Relaxed surfaces of RhNaZn6F28K10N2H8 (P1)

Miller indices refer to the conventional cell with roughly a = 8.1 Å, b = 8.1 Å, c = 11.0 Å, alpha = 79.2°, beta = 79.7°, gamma = 90.0°. A slab's termination, or an adsorbate's site, needn't be the most stable one. Unless it was free, the lattice is the bulk crystal's, which may come from another functional.

A (001) slab (28 F, 8 H, 10 K, 2 N, 1 Na, 1 Rh and 6 Zn atoms), relaxed in r2SCAN+rVV10 with the first 9 atoms held:
56
Lattice="8.1207 0 0 0.0061 8.121 0 0 0 25.6377" pbc="T T F"
F 6.122 2.055 12.647
F 6.14 6.102 12.741
K 4.197 0.01 12.752
K 8.085 0.011 12.782
K 4.195 4.077 12.814
K 8.087 4.082 12.782
F 2.085 6.11 12.832
F 2.063 2.068 12.86
F 1.976 0.065 14.785
H 3.577 0.013 7.947
N 4.264 0.01 8.693
H 4.869 0.858 8.663
F 6.089 2.043 8.738
F 2.001 2.127 8.727
F 6.097 6.114 8.727
H 4.887 7.289 8.652
F 2.01 6.039 8.809
K 0.073 4.089 8.943
K 0.109 0.002 8.954
K 4.041 4.096 8.95
H 3.739 -0.001 9.574
F 6.162 0.003 10.735
Zn 6.125 2.044 10.722
Zn 2.082 2.054 10.702
F 6.168 4.093 10.703
Zn 6.131 6.112 10.738
F 2.152 0.032 10.803
F 0.077 2.014 10.773
F 4.067 2.105 10.788
F 0.054 6.137 10.804
Zn 2.087 6.101 10.792
F 4.102 6.056 10.82
F 2.043 4.064 10.876
F 4.017 1.935 14.81
Na 6.124 2.049 14.847
F 6.148 4.183 14.783
F 0.092 6.056 14.764
Zn 6.129 6.101 14.816
F 4.065 6.178 14.776
F 6.185 8.028 14.801
Rh 2.07 2.039 14.852
F 0.118 2.125 14.859
F 2.179 4.026 14.886
Zn 2.086 6.103 14.856
H 4.012 3.942 16.062
K 8.058 0.013 16.681
K 8.11 4.12 16.662
K 4.179 8.106 16.672
F 2.041 1.976 16.826
F 1.98 6.215 16.801
F 6.146 6.117 16.883
N 4.459 3.984 16.978
H 5.031 4.856 17.012
F 6.113 2.011 17.121
H 5.106 3.127 17.091
H 3.717 4.001 17.67
